Relaxed surfaces of MnCu3 (I4/mmm)

Miller indices refer to the conventional cell with roughly a = 3.7 Å, c = 14.6 Å. A slab's termination, or an adsorbate's site, needn't be the most stable one. Unless it was free, the lattice is the bulk crystal's, which may come from another functional.

A (114) slab (60 Cu and 20 Mn atoms), relaxed in r2SCAN:
80
Lattice="5.1897 0 0 0 17.9746 0 0 0 22.7678" pbc="T T F"
Mn 2.595 7.423 7.035
Mn 0 16.41 7.035
Mn 2.595 2.979 7.07
Mn 0 11.966 7.07
Cu 1.301 0.712 7.228
Cu 3.889 0.712 7.228
Cu 0 2.956 7.213
Cu 1.263 5.206 7.208
Cu 3.926 5.206 7.208
Cu 0 7.48 7.237
Cu 1.294 9.699 7.228
Cu 3.896 9.699 7.228
Cu 2.595 11.943 7.213
Cu 1.331 14.193 7.208
Cu 3.858 14.193 7.208
Cu 2.595 16.467 7.237
Mn 0 1.497 9.269
Cu 2.595 1.485 9.279
Cu 1.316 3.721 9.279
Cu 3.874 3.721 9.279
Mn 0 5.951 9.275
Cu 2.595 5.992 9.265
Cu 1.31 8.211 9.278
Cu 3.879 8.211 9.278
Cu 0 10.472 9.279
Mn 2.595 10.485 9.269
Cu 1.279 12.708 9.279
Cu 3.911 12.708 9.279
Mn 2.595 14.939 9.275
Cu 0 14.979 9.265
Cu 1.285 17.198 9.278
Cu 3.905 17.198 9.278
Mn 2.595 0.006 11.385
Cu 1.289 2.246 11.384
Cu 3.9 2.246 11.384
Cu 0 4.495 11.392
Mn 2.595 4.486 11.383
Cu 1.297 6.74 11.384
Cu 3.892 6.74 11.384
Mn 0 8.993 11.385
Cu 2.595 8.984 11.376
Cu 1.306 11.233 11.384
Cu 3.884 11.233 11.384
Mn 0 13.474 11.383
Cu 2.595 13.482 11.392
Cu 1.297 15.727 11.384
Cu 3.892 15.727 11.384
Cu 0 17.972 11.376
Cu 1.316 0.771 13.489
Cu 3.874 0.771 13.489
Mn 0 2.995 13.499
Cu 2.595 3.007 13.489
Cu 1.285 5.269 13.489
Cu 3.905 5.269 13.489
Cu 0 7.487 13.502
Mn 2.595 7.528 13.493
Cu 1.279 9.758 13.489
Cu 3.911 9.758 13.489
Cu 0 11.995 13.489
Mn 2.595 11.982 13.499
Cu 1.31 14.256 13.489
Cu 3.879 14.256 13.489
Mn 0 16.515 13.493
Cu 2.595 16.475 13.502
Cu 1.301 3.78 15.54
Cu 3.889 3.78 15.54
Cu 2.595 6 15.531
Cu 1.294 12.767 15.54
Cu 3.896 12.767 15.54
Cu 0 14.987 15.531
Cu 0 1.536 15.554
Cu 1.331 8.273 15.56
Cu 3.858 8.273 15.56
Cu 2.595 10.524 15.554
Cu 1.263 17.261 15.56
Cu 3.926 17.261 15.56
Mn 2.595 1.513 15.698
Mn 0 6.056 15.733
Mn 0 10.5 15.698
Mn 2.595 15.044 15.733

A (001) slab (12 Cu and 4 Mn atoms, net moment 0.4 μB), relaxed in r2SCAN with the first 8 atoms held:
16
Lattice="3.6697 0 0 0 3.6697 0 0 0 27.1325" pbc="T T F"
Cu 0 0 10.833
Mn 1.835 1.835 10.812
Cu 1.835 0 12.655
Cu 0 1.835 12.655
Cu 0 0 14.477
Mn 1.835 1.835 14.498
Cu 1.835 0 16.324
Cu 0 1.835 16.324
Mn 0 0 7.063
Cu 1.835 1.835 7.325
Cu 1.835 0 8.988
Cu 0 1.835 8.988
Mn 0 0 18.153
Cu 1.835 1.835 18.152
Cu 1.835 0 19.908
Cu 0 1.835 19.908

A (116) slab (72 Cu and 24 Mn atoms, net moment 1.1 μB), relaxed in r2SCAN:
96
Lattice="5.1897 0 0 0 21.3952 0 0 0 24.9589" pbc="T T F"
Cu 1.274 4.126 7.321
Cu 3.916 4.126 7.321
Mn 2.595 6.322 7.545
Mn 2.595 16.957 7.612
Cu 0 6.291 7.693
Cu 0 17.224 7.78
Cu 1.264 8.456 8.12
Cu 3.926 8.456 8.12
Cu 1.312 19.228 8.061
Cu 3.877 19.228 8.061
Mn 2.595 0.024 8.315
Mn 2.595 10.643 8.366
Cu 0 21.388 8.509
Cu 0 10.662 8.579
Cu 1.269 2.177 8.888
Cu 3.921 2.177 8.888
Cu 1.296 12.817 8.991
Cu 3.894 12.817 8.991
Mn 0 15.062 9.19
Mn 0 4.4 9.425
Cu 2.595 4.381 9.399
Cu 2.595 15.006 9.361
Cu 1.323 17.226 9.843
Cu 3.867 17.226 9.843
Cu 1.317 6.584 9.871
Cu 3.873 6.584 9.871
Mn 0 19.46 10.219
Cu 2.595 19.499 10.244
Mn 0 8.762 10.298
Cu 2.595 8.805 10.295
Cu 1.308 0.301 10.65
Cu 3.881 0.301 10.65
Cu 1.312 10.974 10.722
Cu 3.877 10.974 10.722
Cu 0 2.495 11.132
Mn 2.595 2.515 11.11
Cu 0 13.214 11.144
Mn 2.595 13.206 11.162
Cu 1.295 4.712 11.618
Cu 3.895 4.712 11.618
Cu 1.28 15.395 11.573
Cu 3.91 15.395 11.573
Cu 0 17.621 12.03
Mn 2.595 17.595 12.038
Cu 0 6.917 12.096
Mn 2.595 6.917 12.08
Cu 1.298 19.823 12.439
Cu 3.892 19.823 12.439
Cu 1.297 9.118 12.52
Cu 3.893 9.118 12.52
Mn 0 0.629 12.879
Cu 2.595 0.629 12.863
Mn 0 11.345 12.921
Cu 2.595 11.32 12.929
Cu 1.3 2.834 13.341
Cu 3.889 2.834 13.341
Cu 1.315 13.546 13.386
Cu 3.874 13.546 13.386
Mn 0 5.031 13.848
Cu 2.595 5.05 13.827
Mn 0 15.734 13.797
Cu 2.595 15.726 13.815
Cu 1.283 17.966 14.237
Cu 3.907 17.966 14.237
Cu 1.286 7.244 14.309
Cu 3.903 7.244 14.309
Cu 0 9.441 14.715
Mn 2.595 9.48 14.74
Cu 0 20.136 14.664
Mn 2.595 20.178 14.661
Cu 1.278 0.961 15.088
Cu 3.911 0.961 15.088
Cu 1.272 11.714 15.116
Cu 3.918 11.714 15.116
Mn 2.595 3.145 15.534
Cu 0 3.165 15.56
Cu 0 13.935 15.598
Mn 2.595 13.878 15.769
Cu 1.299 16.123 15.968
Cu 3.89 16.123 15.968
Cu 1.326 5.368 16.071
Cu 3.864 5.368 16.071
Cu 2.595 7.552 16.45
Cu 2.595 18.279 16.38
Mn 0 7.521 16.644
Mn 0 18.298 16.593
Cu 1.331 20.484 16.839
Cu 3.859 20.484 16.839
Cu 1.282 9.713 16.898
Cu 3.907 9.713 16.898
Cu 2.595 11.717 17.179
Cu 2.595 1.254 17.266
Mn 0 11.984 17.347
Mn 0 1.223 17.414
Cu 1.321 3.419 17.638
Cu 3.869 3.419 17.638

A (100) slab (36 Cu and 12 Mn atoms), relaxed in r2SCAN:
48
Lattice="3.6697 0 0 0 14.675 0 0 0 23.4542" pbc="T T F"
Mn 1.835 5.464 7.063
Mn 1.835 9.212 7.065
Cu 0 0 7.236
Cu 1.835 1.809 7.231
Cu 1.835 12.866 7.231
Cu 0 3.584 7.262
Cu 0 7.338 7.316
Cu 0 11.091 7.263
Cu 0 5.479 8.939
Cu 0 9.196 8.939
Cu 1.835 0 9.008
Mn 0 1.817 9.012
Cu 1.835 3.655 8.981
Cu 1.835 7.337 8.969
Cu 1.835 11.021 8.982
Mn 0 12.859 9.012
Cu 1.835 1.817 10.841
Cu 0 3.658 10.813
Mn 1.835 5.481 10.784
Cu 0 7.337 10.761
Mn 1.835 9.194 10.784
Cu 0 11.017 10.813
Cu 1.835 12.858 10.841
Cu 0 0 10.861
Cu 1.835 3.679 12.641
Cu 0 5.52 12.613
Cu 1.835 7.337 12.593
Cu 0 9.154 12.613
Cu 1.835 10.995 12.641
Cu 1.835 0 12.693
Mn 0 1.857 12.67
Mn 0 12.818 12.67
Mn 1.835 5.521 14.442
Cu 0 7.337 14.446
Mn 1.835 9.154 14.442
Cu 0 0 14.485
Cu 1.835 1.859 14.516
Cu 0 3.683 14.473
Cu 0 10.992 14.472
Cu 1.835 12.816 14.515
Cu 1.835 0 16.138
Cu 1.835 3.754 16.192
Cu 0 5.528 16.223
Cu 1.835 7.338 16.218
Cu 0 9.147 16.223
Cu 1.835 10.921 16.192
Mn 0 1.874 16.391
Mn 0 12.8 16.389
